Relaxed crystal structures

CoO2H (R-3m), relaxed in PBEsol:
{"group": "R-3m", "cell": {"a": 2.847, "c": 12.865}, "sites": [["Co", "3a", 0, 0, 0], ["H", "3b", 0, 0, 0.5], ["O", "6c", 0, 0, 0.4064]]}

K3CoO4 (I-43m), relaxed in r2SCAN+U:
{"group": "I-43m", "cell": {"a": 6.484}, "sites": [["Co", "2a", 0, 0, 0], ["K", "6b", 0, 0.5, 0.5], ["O", "8c", 0.1511, 0.1511, 0.1511]]}

Cs3CoO4 (Fmm2), relaxed in r2SCAN+U:
{"group": "Fmm2", "cell": {"a": 8.641, "b": 11.131, "c": 7.629}, "sites": [["Cs", "4a", 0, 0, 0], ["Cs", "8b", 0.25, 0.25, 0.1929], ["Co", "4a", 0, 0, 0.5063], ["O", "8c", 0, 0.129, 0.3869], ["O", "8d", 0.1574, 0, 0.6373]]}

CoVO4 (R-3), relaxed in r2SCAN+U:
{"group": "R-3", "cell": {"a": 4.831, "c": 21.43}, "sites": [["Co", "6c", 0, 0, 0.3332], ["V", "6c", 0, 0, 0.0788], ["O", "6c", 0, 0, 0.1521], ["O", "18f", 0.3498, -0.0008, 0.0497]]}

CoO2H (Pnnm), relaxed in r2SCAN+U:
{"group": "Pnnm", "cell": {"a": 4.649, "b": 4.118, "c": 2.845}, "sites": [["Co", "2a", 0, 0, 0], ["H", "2d", 0.5, 0, 0], ["O", "4g", 0.3549, 0.2387, 0]]}

CoO2H (Pmn21), no spin, relaxed in r2SCAN+U:
{"group": "Pmn2_1", "cell": {"a": 2.845, "b": 4.138, "c": 4.652}, "sites": [["Co", "2a", 0, 0.2439, 0], ["H", "2a", 0, 0.2782, 0.4877], ["O", "2a", 0, 0.4917, 0.3526], ["O", "2a", 0, 0.0097, 0.6463]]}

CoAsO4 (I41md), relaxed in PBEsol:
{"group": "I4_1md", "cell": {"a": 6.136, "c": 5.703}, "sites": [["Co", "4a", 0, 0, 0], ["As", "4a", 0, 0, 0.5107], ["O", "8b", 0, 0.3062, 0.9993], ["O", "8b", 0, 0.3097, 0.5089]]}
